Relaxed point defects in MgCd2O3 (Immm)

Each is one defect in a periodic cell, named by the atoms that it adds and removes. Nearby atoms may have rearranged, and its site needn't be the most stable one. Unless it was free, the lattice is the bulk crystal's, which may come from another functional.

One O vacancy (Cd18Mg9O26, charge +1, atomic moments summing to 0.6 μB), loosely relaxed in r2SCAN:
53
Lattice="-9.5635 0 0 -4.7817 -4.8753 -6.8882 -4.7817 -4.8753 6.8882" pbc="T T T"
O -11.144 -4.881 -4.558
O -7.968 -4.877 -4.644
O -4.793 -4.881 -4.569
Mg -7.964 -4.879 -2.572
Cd -14.358 -8.087 -2.285
Cd -11.139 -8.087 -2.29
O -12.753 -6.324 -2.277
O -9.522 -6.293 -2.282
O -6.413 -6.291 -2.292
Mg -11.145 -4.878 -2.293
Mg -4.791 -4.879 -2.295
O -9.519 -3.457 -2.296
O -6.411 -3.459 -2.305
O -12.75 -3.44 -2.297
Cd -11.137 -1.673 -2.282
Cd -4.795 -1.672 -2.276
Cd -7.969 -1.639 -2.305
O -17.53 -8.322 -0.017
O -14.369 -8.297 -0.013
O -11.13 -8.299 -0.017
Cd -12.749 -6.52 0.003
Cd -9.507 -6.504 0.001
Cd -6.427 -6.505 -0.003
O -11.115 -4.879 -0.011
O -4.82 -4.879 -0.008
Cd -9.508 -3.253 -0.008
Cd -6.428 -3.253 -0.013
Cd -3.186 -3.238 -0.013
O -4.806 -1.459 0.004
O -1.566 -1.462 0.001
O -7.969 -1.436 0.006
Mg -3.186 -0.004 -0.006
Mg -0.01 -0.005 -0.006
Cd -14.362 -8.085 2.27
Cd -11.139 -8.086 2.264
Cd -7.967 -8.12 2.293
O -12.749 -6.317 2.285
O -9.525 -6.299 2.292
O -6.415 -6.301 2.283
Mg -11.145 -4.879 2.288
Mg -4.791 -4.879 2.284
O -9.523 -3.468 2.28
O -6.414 -3.465 2.27
O -12.746 -3.435 2.265
Cd -11.14 -1.67 2.273
Cd -4.797 -1.67 2.278
Cd -7.967 -1.642 2.305
Mg -7.972 -4.879 2.559
O -4.792 -4.877 4.548
O -11.143 -4.877 4.556
O -7.967 -4.881 4.63
Cd -3.187 -3.24 4.572
Mg -11.143 -4.878 6.881

One interstitial O atom (Cd18Mg9O28, charge -2), loosely relaxed in r2SCAN:
55
Lattice="-9.5635 0 0 -4.7817 -4.8753 -6.8882 -4.7817 -4.8753 6.8882" pbc="T T T"
Cd -12.739 -6.422 -4.621
Cd -9.546 -6.44 -4.597
Cd -12.74 -3.263 -4.57
Cd -9.587 -3.276 -4.574
O -7.942 -4.854 -4.481
O -4.806 -4.856 -4.487
O -11.168 -4.654 -4.08
Cd -11.158 -8.044 -2.399
Cd -14.321 -8.096 -2.328
Cd -7.99 -8.094 -2.324
O -6.375 -6.346 -2.278
Mg -14.34 -4.874 -2.265
Mg -7.969 -4.873 -2.264
O -6.377 -3.476 -2.29
Cd -8.002 -1.684 -2.327
Cd -4.76 -1.686 -2.328
O -12.784 -6.334 -2.245
O -9.527 -6.331 -2.246
Mg -11.161 -4.833 -2.168
O -12.79 -3.457 -2.225
O -9.528 -3.451 -2.225
Cd -11.168 -1.676 -2.245
O -4.306 -1.439 -0.268
O -8.404 -1.428 -0.243
O -14.347 -8.351 -0.024
O -17.529 -8.345 -0.021
O -11.156 -8.276 -0.028
Cd -15.938 -6.567 0.031
Cd -12.765 -6.546 0.021
Cd -9.55 -6.54 0.019
O -14.351 -4.943 0.002
O -11.158 -4.894 0.03
O -7.96 -4.934 0.003
Cd -6.374 -3.278 0.019
Cd -9.562 -3.23 0.034
Cd -3.19 -3.237 0.037
O -1.581 -1.35 0.036
O -6.346 -1.428 0.965
Cd -11.159 -8.112 2.306
O -6.377 -6.394 2.322
O -12.745 -6.324 2.303
O -9.574 -6.32 2.302
Mg -11.158 -4.874 2.307
Mg -7.944 -4.891 2.344
Mg -4.81 -4.896 2.347
O -6.375 -3.664 2.337
O -12.73 -3.454 2.305
O -9.586 -3.45 2.3
Cd -11.152 -1.634 2.275
O -7.939 -4.83 4.501
O -4.811 -4.833 4.511
O -11.16 -4.874 4.557
Mg -11.167 -4.877 6.648
Mg -7.89 -4.845 6.761
Mg -4.851 -4.843 6.767

One interstitial O atom (Cd18Mg9O28, charge -1, atomic moments summing to 0.9 μB), loosely relaxed in r2SCAN:
55
Lattice="-9.5635 0 0 -4.7817 -4.8753 -6.8882 -4.7817 -4.8753 6.8882" pbc="T T T"
Cd -9.564 -3.233 -4.553
Cd -3.187 -3.23 -4.551
O -7.96 -4.853 -4.495
O -4.789 -4.856 -4.499
O -11.157 -4.755 -4.253
Cd -14.302 -8.047 -2.356
Cd -8.009 -8.046 -2.356
Cd -11.155 -8.055 -2.35
O -12.754 -6.329 -2.285
O -9.554 -6.327 -2.286
O -6.373 -6.332 -2.275
Mg -14.32 -4.891 -2.329
Mg -11.154 -4.876 -2.264
Mg -7.989 -4.891 -2.333
O -6.373 -3.46 -2.283
O -12.769 -3.446 -2.251
O -9.542 -3.445 -2.252
Cd -11.157 -1.663 -2.232
Cd -7.977 -1.664 -2.202
Cd -4.774 -1.665 -2.196
Mg -15.939 -9.49 -0.279
Mg -12.658 -9.705 -0.06
Mg -9.652 -9.702 -0.054
O -8.494 -1.489 -0.054
O -17.552 -8.32 -0.019
O -14.323 -8.32 -0.021
O -11.156 -8.278 -0.002
Cd -12.75 -6.558 0.032
Cd -9.56 -6.556 0.031
Cd -15.937 -6.54 0.032
O -14.315 -4.963 0.012
O -7.995 -4.96 0.019
O -11.156 -4.948 0.006
Cd -6.373 -3.455 -0.008
Cd -12.692 -3.311 0.034
Cd -9.621 -3.31 0.032
O -4.253 -1.49 -0.046
O -1.588 -1.362 0.018
O -6.387 -1.43 0.479
Cd -7.909 -1.573 2.187
Cd -4.842 -1.571 2.181
Cd -11.157 -8.095 2.337
O -6.373 -6.346 2.334
O -12.733 -3.469 2.306
O -9.576 -3.468 2.304
O -6.372 -3.532 2.322
Cd -11.159 -1.636 2.259
O -12.745 -6.329 2.362
O -9.567 -6.33 2.363
Mg -14.347 -4.887 2.382
Mg -11.155 -4.895 2.385
Mg -7.963 -4.888 2.38
O -11.156 -4.846 4.585
O -7.958 -4.841 4.559
O -4.791 -4.838 4.559

One interstitial Mg atom (Cd18Mg10O27, charge +2), loosely relaxed in r2SCAN:
55
Lattice="-9.5635 0 0 -4.7817 -4.8753 -6.8882 -4.7817 -4.8753 6.8882" pbc="T T T"
Mg -7.97 -4.874 -6.829
Mg -12.71 -4.872 -5.607
Cd -15.919 -6.492 -4.601
Cd -9.588 -6.49 -4.599
O -7.969 -4.875 -4.616
O -14.228 -4.874 -4.462
O -11.26 -4.872 -4.392
Cd -7.971 -8.055 -2.356
Cd -14.354 -8.092 -2.293
Cd -11.145 -8.097 -2.29
O -9.56 -6.326 -2.286
O -6.369 -6.32 -2.293
Mg -7.968 -4.876 -2.305
O -9.56 -3.426 -2.304
O -6.369 -3.43 -2.313
Cd -11.142 -1.653 -2.277
Cd -7.971 -1.693 -2.345
Cd -4.79 -1.659 -2.284
O -12.76 -6.317 -2.181
Mg -14.336 -4.873 -2.232
Mg -11.167 -4.875 -2.232
O -12.758 -3.431 -2.2
O -17.518 -8.364 -0.009
O -14.347 -8.336 -0.029
O -11.16 -8.331 -0.026
Cd -15.93 -6.517 -0.005
Cd -12.752 -6.52 0.049
Cd -9.57 -6.515 -0.007
O -11.15 -4.875 0.003
O -7.968 -4.878 0.027
O -4.791 -4.876 0.014
Cd -9.569 -3.236 -0.017
Cd -6.367 -3.236 -0.016
Cd -3.188 -3.23 0.036
O -7.948 -1.395 0.009
O -4.783 -1.413 -0.011
O -1.594 -1.417 -0.007
Mg -7.969 -4.873 2.235
Cd -14.368 -8.135 2.278
Cd -11.137 -8.134 2.276
O -12.755 -6.332 2.295
O -9.601 -6.292 2.281
O -6.342 -6.294 2.288
Mg -14.324 -4.875 2.278
Mg -11.181 -4.873 2.276
O -9.599 -3.454 2.262
O -6.344 -3.454 2.268
O -12.757 -3.416 2.278
Cd -7.976 -7.746 2.587
Cd -7.976 -2 2.599
O -14.336 -4.874 4.528
O -11.162 -4.875 4.492
O -7.971 -4.876 4.495
Mg -10.932 -4.877 6.457
Mg -4.994 -4.875 6.516

One interstitial Cd atom (Cd19Mg9O27, charge +2), loosely relaxed in r2SCAN:
55
Lattice="-9.5635 0 0 -4.7817 -4.8753 -6.8882 -4.7817 -4.8753 6.8882" pbc="T T T"
Mg -7.97 -4.871 -6.804
Cd -12.796 -4.928 -5.579
Cd -15.921 -6.49 -4.594
Cd -9.586 -6.482 -4.598
O -7.969 -4.874 -4.617
O -11.164 -4.855 -4.244
O -4.816 -4.852 -4.218
Cd -14.376 -8.097 -2.276
Cd -11.122 -8.093 -2.282
O -9.561 -6.328 -2.276
O -6.38 -6.329 -2.268
Mg -7.968 -4.874 -2.29
O -9.558 -3.424 -2.295
O -6.38 -3.423 -2.291
Cd -11.132 -1.656 -2.277
Cd -4.801 -1.654 -2.276
Mg -11.15 -4.869 -2.171
Mg -4.79 -4.869 -2.162
O -12.751 -3.417 -2.155
O -12.755 -6.305 -2.135
O -17.531 -8.305 -0.187
O -7.938 -1.495 -0.198
O -14.36 -8.347 -0.023
O -11.146 -8.342 -0.027
Cd -15.939 -6.521 -0.001
Cd -9.558 -6.517 -0.006
O -11.141 -4.873 0.018
O -7.968 -4.881 0.049
O -4.788 -4.876 0.021
Cd -9.557 -3.233 -0.023
Cd -6.368 -3.239 -0.019
Cd -3.183 -3.213 0.046
O -4.788 -1.395 -0.009
O -1.568 -1.391 -0.01
Cd -12.748 -6.529 0.058
Mg -14.325 -4.874 2.249
Mg -7.964 -4.885 2.217
O -6.328 -3.452 2.249
O -12.746 -3.414 2.246
Cd -14.361 -8.131 2.282
Cd -11.147 -8.12 2.283
O -12.747 -6.325 2.261
O -9.59 -6.3 2.277
O -6.339 -6.299 2.276
Mg -11.166 -4.872 2.25
O -9.598 -3.447 2.25
Cd -7.961 -7.713 2.657
Cd -7.957 -2.091 2.715
O -11.146 -4.874 4.446
O -4.785 -4.873 4.438
Cd -12.748 -6.578 4.46
O -7.963 -4.863 4.467
Cd -3.184 -3.171 4.457
Mg -10.96 -4.877 6.418
Mg -4.989 -4.861 6.398

O in place of one Mg atom (Cd18Mg8O28, charge -2), loosely relaxed in r2SCAN:
54
Lattice="-9.5635 0 0 -4.7817 -4.8753 -6.8882 -4.7817 -4.8753 6.8882" pbc="T T T"
Cd -12.795 -3.317 -4.67
O -7.962 -4.887 -4.584
Cd -6.313 -3.284 -4.56
O -11.117 -4.919 -4.531
O -14.311 -4.932 -4.221
Cd -14.32 -8.123 -2.291
O -12.71 -6.351 -2.267
O -6.393 -6.354 -2.28
O -9.545 -6.326 -2.297
Mg -14.316 -4.912 -2.251
Mg -11.134 -4.885 -2.317
Mg -7.946 -4.888 -2.295
O -6.373 -3.455 -2.29
O -12.707 -3.445 -2.311
O -9.534 -3.445 -2.313
Cd -4.756 -1.692 -2.304
Cd -7.996 -1.613 -2.257
Cd -11.12 -1.6 -2.25
O -11.662 -8.376 -0.252
O -14.32 -8.392 -0.016
O -17.206 -8.223 0.008
Cd -15.876 -6.515 0.006
Cd -12.734 -6.485 0.013
Cd -9.451 -6.479 0.001
O -14.325 -4.89 -0.007
O -11.099 -4.897 -0.023
O -7.958 -4.849 -0.017
Cd -12.738 -3.292 -0.008
Cd -6.351 -3.249 -0.015
Cd -9.556 -3.126 -0.013
O -7.799 -1.554 0
O -1.796 -1.589 0.013
O -4.804 -1.469 0.012
Mg -6.37 -0.03 -0.003
Mg -3.282 -0.145 0.078
O -10.262 -8.5 0.26
O -6.379 -3.452 2.248
Cd -14.345 -8.107 2.274
O -12.688 -6.359 2.279
O -9.539 -6.309 2.311
O -6.354 -6.347 2.295
Mg -14.327 -4.895 2.263
Mg -11.123 -4.885 2.326
Mg -7.962 -4.901 2.302
O -12.723 -3.452 2.288
O -9.556 -3.442 2.272
Cd -4.752 -1.7 2.313
Cd -11.096 -1.616 2.271
Cd -7.996 -1.616 2.255
O -14.331 -4.894 4.261
O -7.988 -4.922 4.43
O -11.13 -4.908 4.535
Cd -6.335 -3.283 4.51
Cd -12.784 -3.312 4.681

O in place of one Mg atom (Cd18Mg8O28, charge -1, atomic moments summing to 0.9 μB), loosely relaxed in r2SCAN:
54
Lattice="-9.5635 0 0 -4.7817 -4.8753 -6.8882 -4.7817 -4.8753 6.8882" pbc="T T T"
O -7.952 -4.884 -4.596
Cd -12.767 -3.307 -4.645
O -11.117 -4.918 -4.526
Cd -6.314 -3.278 -4.507
O -14.315 -4.909 -4.221
O -12.718 -6.353 -2.264
O -6.392 -6.35 -2.271
O -9.546 -6.342 -2.285
Mg -11.131 -4.885 -2.307
Mg -7.951 -4.887 -2.28
O -6.376 -3.451 -2.275
O -12.709 -3.437 -2.302
O -9.534 -3.448 -2.308
Cd -4.749 -1.679 -2.295
Cd -8.002 -1.614 -2.254
Mg -14.32 -4.904 -2.241
Cd -11.115 -1.601 -2.248
O -11.606 -8.421 -0.283
O -14.295 -8.375 -0.013
O -17.237 -8.213 0.004
Cd -15.879 -6.514 0.004
Cd -12.739 -6.499 0.004
Cd -9.447 -6.463 0.002
O -14.323 -4.898 -0.009
O -11.107 -4.912 -0.02
O -7.953 -4.848 -0.004
Cd -12.738 -3.297 -0.007
Cd -6.354 -3.237 -0.015
Cd -9.556 -3.127 -0.014
O -1.799 -1.588 0.018
O -7.812 -1.545 -0.001
O -4.817 -1.464 0.008
Mg -6.379 -0.03 -0.006
Mg -3.295 -0.161 0.108
O -10.285 -8.519 0.282
O -6.379 -3.452 2.228
Cd -7.998 -1.611 2.248
Cd -14.345 -8.111 2.289
O -12.676 -6.38 2.257
O -6.356 -6.352 2.281
O -9.541 -6.328 2.304
Mg -14.325 -4.899 2.256
Mg -11.126 -4.885 2.313
Mg -7.959 -4.892 2.286
O -12.73 -3.453 2.28
O -9.56 -3.438 2.272
Cd -4.753 -1.696 2.311
Cd -11.097 -1.622 2.28
O -14.331 -4.896 4.257
O -7.969 -4.906 4.428
O -11.134 -4.909 4.53
Cd -6.332 -3.263 4.451
Cd -9.544 -3.249 4.591
Cd -12.781 -3.311 4.657

O in place of one Cd atom (Cd17Mg9O28, charge -2), loosely relaxed in r2SCAN:
54
Lattice="-9.5635 0 0 -4.7817 -4.8753 -6.8882 -4.7817 -4.8753 6.8882" pbc="T T T"
O -7.936 -4.854 -4.746
O -14.341 -4.887 -4.598
O -11.166 -4.848 -4.6
O -9.504 -6.336 -2.499
O -12.801 -6.343 -2.357
Mg -11.108 -4.938 -2.44
Cd -14.319 -8.106 -2.277
O -6.383 -6.289 -2.274
Mg -14.338 -4.897 -2.34
O -12.711 -3.484 -2.309
O -9.543 -3.459 -2.312
O -6.36 -3.443 -2.334
Cd -11.155 -1.664 -2.294
Cd -7.946 -1.68 -2.289
Cd -4.75 -1.659 -2.286
Cd -8.029 -8.054 -2.217
Cd -11.084 -8.043 -2.229
Mg -8.021 -4.929 -2.141
O -10.87 -5.54 -0.522
Mg -9.561 -9.708 -0.005
O -11.205 -8.458 -0.034
O -17.451 -8.408 -0.01
O -14.361 -8.314 -0.012
Cd -12.722 -6.603 0
Cd -6.469 -6.541 0.014
O -14.305 -4.926 -0.008
O -7.907 -4.806 0.009
Cd -6.33 -3.257 -0.008
Cd -9.482 -3.211 0.002
Cd -3.241 -3.206 -0.017
O -7.943 -1.451 0.004
O -1.572 -1.501 0.005
O -4.802 -1.439 -0.015
Mg -3.153 -0.021 -0.014
O -11.158 -4.522 0.514
Cd -8.023 -8.052 2.211
Cd -11.091 -8.049 2.181
Mg -7.993 -4.896 2.207
Cd -4.75 -1.645 2.236
Cd -14.313 -8.12 2.284
O -12.748 -6.319 2.32
O -6.355 -6.321 2.306
Mg -14.323 -4.879 2.339
O -6.353 -3.462 2.302
Cd -11.171 -1.653 2.313
Cd -7.945 -1.66 2.285
O -9.54 -6.302 2.415
O -12.763 -3.437 2.365
O -9.505 -3.408 2.364
Mg -11.12 -4.886 2.469
O -14.33 -4.922 4.593
O -11.161 -4.868 4.608
O -7.937 -4.881 4.668
Mg -11.158 -4.872 6.87

O in place of one Cd atom (Cd17Mg9O28, charge -4), loosely relaxed in r2SCAN:
54
Lattice="-9.5635 0 0 -4.7817 -4.8753 -6.8882 -4.7817 -4.8753 6.8882" pbc="T T T"
O -7.954 -4.821 -4.697
Cd -12.749 -6.468 -4.621
Cd -9.561 -6.47 -4.589
Cd -6.388 -6.457 -4.603
O -11.158 -4.832 -4.56
O -14.352 -4.97 -4.351
O -9.551 -6.256 -2.391
Cd -14.341 -8.124 -2.29
Cd -11.141 -8.019 -2.332
Cd -7.983 -8.026 -2.318
O -12.743 -6.287 -2.284
O -6.405 -6.284 -2.269
Mg -14.356 -4.913 -2.303
O -12.728 -3.433 -2.333
O -9.552 -3.404 -2.32
O -6.406 -3.449 -2.337
Cd -4.762 -1.657 -2.288
Mg -11.123 -4.874 -2.219
Mg -8.006 -4.878 -2.14
O -17.168 -8.525 -0.261
O -11.498 -8.491 -0.257
Mg -9.561 -9.252 -0.132
Mg -6.282 -0.08 -0.109
O -14.34 -8.356 -0.017
Cd -12.574 -6.567 0.006
Cd -6.58 -6.595 0.022
O -14.35 -4.957 -0.02
O -11.2 -4.777 -0.023
O -7.933 -4.784 0.01
Cd -6.342 -3.275 -0.027
Cd -3.212 -3.263 -0.027
Cd -9.565 -3.236 -0.001
O -7.86 -1.53 -0.005
O -4.767 -1.469 -0.003
O -1.665 -1.505 -0.006
Mg -3.249 -0.056 0.019
O -9.502 -7.564 0.796
Cd -8.037 -8.075 2.195
Cd -11.035 -8 2.17
Mg -11.146 -4.84 2.247
Cd -14.338 -8.076 2.253
O -12.796 -6.276 2.301
O -6.344 -6.285 2.307
Mg -8.04 -4.878 2.257
Mg -4.791 -4.884 2.267
O -12.78 -3.432 2.277
O -6.338 -3.423 2.268
O -9.583 -3.283 2.277
O -9.627 -5.964 2.611
O -7.938 -4.844 4.47
Cd -12.728 -6.484 4.592
Cd -6.385 -6.469 4.603
O -11.168 -4.864 4.565
O -4.777 -4.845 4.576

O in place of one Cd atom (Cd17Mg9O28, charge -1, atomic moments summing to 0.9 μB), loosely relaxed in r2SCAN:
54
Lattice="-9.5635 0 0 -4.7817 -4.8753 -6.8882 -4.7817 -4.8753 6.8882" pbc="T T T"
O -7.948 -4.859 -4.683
O -14.327 -4.894 -4.581
O -11.168 -4.862 -4.599
Mg -11.113 -4.902 -2.513
O -9.516 -6.317 -2.439
Cd -14.328 -8.111 -2.288
O -12.765 -6.337 -2.316
O -6.364 -6.301 -2.28
Mg -14.328 -4.891 -2.318
O -12.691 -3.486 -2.289
O -9.561 -3.449 -2.303
O -6.36 -3.442 -2.325
Cd -7.938 -1.668 -2.305
Cd -4.75 -1.661 -2.28
Cd -11.166 -1.643 -2.312
Cd -11.096 -8.063 -2.217
Cd -8.02 -8.051 -2.22
Mg -7.994 -4.905 -2.184
O -10.955 -5.532 -0.542
Mg -9.556 -9.676 -0.002
O -17.457 -8.398 -0.001
O -11.238 -8.448 -0.008
O -14.388 -8.339 -0.005
Cd -12.808 -6.689 0.01
Cd -6.503 -6.525 -0.003
O -14.267 -4.928 -0.005
O -7.933 -4.79 -0.002
Cd -6.316 -3.263 -0.005
Cd -3.217 -3.203 -0.007
Cd -9.437 -3.135 -0.014
O -4.791 -1.455 -0.002
O -1.577 -1.52 0.005
O -7.931 -1.427 0.001
Mg -3.173 -0.036 -0.003
O -11.028 -4.638 0.471
Cd -11.087 -8.053 2.207
Cd -8.032 -8.039 2.222
Mg -8.005 -4.897 2.186
Cd -14.327 -8.112 2.293
O -12.738 -6.313 2.298
O -6.354 -6.313 2.289
Mg -14.329 -4.88 2.32
O -12.73 -3.453 2.305
O -9.534 -3.415 2.322
O -6.352 -3.446 2.306
Cd -7.947 -1.669 2.292
Cd -4.748 -1.653 2.259
Cd -11.163 -1.641 2.311
O -9.54 -6.302 2.415
Mg -11.108 -4.914 2.503
O -14.325 -4.906 4.583
O -11.164 -4.86 4.595
O -7.951 -4.872 4.674
Mg -11.163 -4.872 6.882

O in place of one Cd atom (Cd17Mg9O28, charge -3, atomic moments summing to 0.9 μB), loosely relaxed in r2SCAN:
54
Lattice="-9.5635 0 0 -4.7817 -4.8753 -6.8882 -4.7817 -4.8753 6.8882" pbc="T T T"
Mg -7.95 -4.854 -6.858
O -11.127 -4.915 -4.71
Cd -9.545 -6.507 -4.557
Cd -6.39 -6.477 -4.607
O -14.325 -4.921 -4.604
O -7.934 -4.824 -4.63
Cd -12.674 -3.331 -4.62
O -9.563 -6.289 -2.354
O -9.602 -3.419 -2.376
O -6.347 -3.428 -2.407
Cd -11.125 -8.082 -2.255
O -12.743 -6.316 -2.312
O -6.367 -6.316 -2.318
Mg -14.362 -4.903 -2.321
Mg -7.979 -4.856 -2.287
O -12.743 -3.469 -2.338
Cd -8.032 -8.063 -2.238
Cd -4.762 -1.639 -2.203
Mg -11.108 -4.921 -2.146
O -7.898 -4.71 -0.18
O -17.401 -8.559 -0.11
O -14.366 -4.918 -0.067
Cd -9.58 -3.237 -0.086
Mg -9.528 -9.69 0.003
O -11.229 -8.414 -0.023
O -14.338 -8.277 -0.011
Cd -12.694 -6.556 -0.023
Cd -6.595 -6.588 -0.026
O -11.244 -4.786 -0.02
Cd -6.333 -3.219 -0.033
Cd -3.231 -3.219 -0.03
O -7.978 -1.525 -0.031
O -1.583 -1.472 -0.012
Mg -6.337 -0.033 -0.026
O -4.757 -1.451 0.054
O -8.973 -6.833 1.033
Mg -8.23 -5.1 1.875
Cd -10.935 -7.911 2.14
Mg -11.274 -4.79 2.111
O -9.6 -3.365 2.21
Cd -14.321 -8.081 2.252
O -12.821 -6.26 2.259
O -6.379 -6.278 2.272
Mg -4.852 -4.878 2.293
O -12.788 -3.422 2.295
O -6.376 -3.43 2.28
Cd -7.947 -1.705 2.27
O -9.888 -5.969 2.7
Cd -12.688 -6.491 4.539
Cd -6.41 -6.484 4.549
O -14.355 -4.898 4.516
Cd -9.572 -3.299 4.531
O -7.959 -4.861 4.82
O -11.181 -4.837 4.777

O in place of one Cd atom (Cd17Mg9O28, charge +1, atomic moments summing to 0.9 μB), loosely relaxed in r2SCAN:
54
Lattice="-9.5635 0 0 -4.7817 -4.8753 -6.8882 -4.7817 -4.8753 6.8882" pbc="T T T"
Cd -12.761 -6.512 -4.569
Cd -6.392 -6.511 -4.573
O -11.168 -4.853 -4.584
O -7.973 -4.841 -4.611
O -4.794 -4.874 -4.525
O -9.561 -6.285 -2.491
Mg -11.135 -4.866 -2.479
Mg -7.987 -4.853 -2.535
Cd -14.356 -8.068 -2.277
O -12.722 -6.292 -2.255
O -6.434 -6.281 -2.257
Mg -4.79 -4.873 -2.292
O -6.442 -3.462 -2.25
O -9.556 -3.441 -2.292
Cd -11.13 -8.057 -2.248
Cd -8.03 -8.046 -2.224
O -12.689 -3.463 -2.236
Cd -4.792 -1.656 -2.224
O -9.553 -5.902 -0.126
O -10.721 -5.106 -0.055
Mg -15.952 -9.732 -0.018
Mg -12.762 -9.728 -0.004
Mg -9.574 -9.627 0.009
O -17.467 -8.387 0.012
O -11.242 -8.389 -0.014
O -14.357 -8.303 -0.006
Cd -12.704 -6.569 0.006
Cd -6.442 -6.567 0.002
O -14.354 -4.9 -0.016
Cd -6.383 -3.231 -0.02
Cd -3.21 -3.226 -0.007
Cd -9.575 -3.045 -0.003
O -7.964 -1.462 0.009
O -1.629 -1.465 0.004
O -4.796 -1.429 0.011
O -8.408 -5.097 0.109
Cd -11.098 -8.03 2.216
Cd -8.047 -8.039 2.238
O -12.723 -3.452 2.221
O -6.451 -3.457 2.206
Cd -4.797 -1.65 2.217
Cd -14.358 -8.064 2.269
O -12.74 -6.278 2.274
O -6.406 -6.292 2.274
Mg -4.799 -4.869 2.287
O -9.599 -3.43 2.286
O -9.588 -6.313 2.49
Mg -11.129 -4.889 2.506
Mg -8.052 -4.898 2.46
O -4.792 -4.855 4.533
Cd -12.759 -6.5 4.578
Cd -6.392 -6.495 4.575
O -11.188 -4.833 4.616
O -7.973 -4.839 4.59

Mg in place of one O atom (Cd18Mg10O26, charge +2), relaxed in r2SCAN:
54
Lattice="-9.5635 0 0 -4.7817 -4.8753 -6.8882 -4.7817 -4.8753 6.8882" pbc="T T T"
O -7.962 -4.873 -4.775
O -4.782 -4.876 -4.654
Cd -12.712 -6.5 -4.555
Cd -12.712 -3.256 -4.564
O -11.119 -4.878 -4.5
Mg -7.687 -4.873 -2.864
Mg -11.258 -4.878 -2.434
Cd -17.509 -8.107 -2.304
Cd -11.136 -8.098 -2.304
O -12.717 -6.312 -2.264
O -9.398 -6.25 -2.275
O -6.33 -6.28 -2.347
Mg -14.31 -4.876 -2.259
O -9.39 -3.491 -2.28
O -6.328 -3.46 -2.35
O -12.715 -3.441 -2.28
Cd -11.135 -1.656 -2.295
Cd -7.944 -1.641 -2.293
Cd -14.344 -8.077 -2.234
Cd -4.781 -1.675 -2.226
Mg -9.137 -4.875 -0.956
O -10.89 -4.87 -0.113
O -17.515 -8.364 -0.004
O -14.412 -8.26 0.001
O -11.209 -8.342 -0.038
Cd -12.748 -6.492 0.007
Cd -6.525 -6.402 -0.007
O -14.344 -4.877 0.004
Cd -6.527 -3.354 -0.012
Cd -12.751 -3.255 -0.006
O -4.845 -1.486 0.012
O -7.953 -1.386 0.016
O -1.647 -1.401 -0.02
Cd -9.611 -6.894 0.259
Cd -9.616 -2.851 0.253
Cd -14.359 -8.063 2.252
Cd -11.142 -8.078 2.278
O -12.703 -6.307 2.281
O -6.385 -6.31 2.309
Mg -14.326 -4.877 2.286
O -6.378 -3.454 2.298
O -12.692 -3.439 2.263
Cd -11.138 -1.673 2.282
Cd -4.793 -1.688 2.253
O -9.526 -6.295 2.391
Mg -11.114 -4.874 2.424
O -9.515 -3.468 2.379
Mg -7.961 -4.878 2.572
O -14.337 -4.875 4.597
O -11.15 -4.873 4.594
O -7.968 -4.878 4.645
Mg -11.136 -4.875 6.841
Mg -4.783 -4.875 6.848
Mg -8.018 -4.874 6.867

Mg in place of one O atom (Cd18Mg10O26, charge +4), loosely relaxed in r2SCAN:
54
Lattice="-9.5635 0 0 -4.7817 -4.8753 -6.8882 -4.7817 -4.8753 6.8882" pbc="T T T"
Mg -7.953 -4.881 -6.87
Mg -11.146 -4.853 -6.825
O -7.887 -4.845 -4.759
Cd -12.806 -6.502 -4.553
O -11.206 -4.868 -4.565
Cd -12.781 -3.286 -4.513
O -4.986 -4.892 -4.115
Mg -7.35 -4.498 -2.944
O -9.903 -6.505 -2.478
Mg -11.374 -5.043 -2.472
Cd -8.01 -8.056 -2.3
O -9.11 -3.513 -2.333
Cd -11.092 -1.714 -2.299
Cd -14.321 -8.1 -2.221
O -12.926 -6.335 -2.218
O -12.582 -3.447 -2.219
O -6.138 -3.249 -2.185
Cd -4.714 -1.582 -2.204
Mg -4.642 -4.721 -2.096
O -7.251 -5.946 -1.714
Mg -9.047 -5.199 -1.459
O -10.647 -4.987 -0.3
O -17.603 -8.395 0.046
O -11.149 -8.398 -0.043
O -14.36 -8.276 0.031
Cd -12.686 -6.505 0.02
O -14.295 -4.858 0.035
Cd -12.687 -3.221 0.024
Cd -6.331 -3.164 0.033
O -1.543 -1.459 -0.022
O -7.998 -1.447 0.043
Cd -15.864 -6.564 0.127
Cd -9.555 -3.065 0.087
O -4.766 -1.413 0.057
Cd -9.581 -6.876 0.232
Cd -11.069 -7.995 2.189
O -6.474 -3.518 2.197
Cd -14.336 -8.113 2.298
O -12.617 -6.294 2.271
O -6.384 -6.34 2.32
Mg -14.316 -4.876 2.287
O -9.529 -3.451 2.324
O -12.639 -3.423 2.269
Cd -11.135 -1.685 2.26
Cd -4.765 -1.638 2.251
O -9.479 -6.257 2.365
Mg -11.096 -4.839 2.505
Mg -7.946 -4.892 2.602
O -14.316 -4.92 4.511
Cd -12.646 -6.448 4.598
O -11.139 -4.758 4.635
Cd -6.432 -3.32 4.55
O -7.943 -4.901 4.661
Mg -14.351 -4.931 6.632
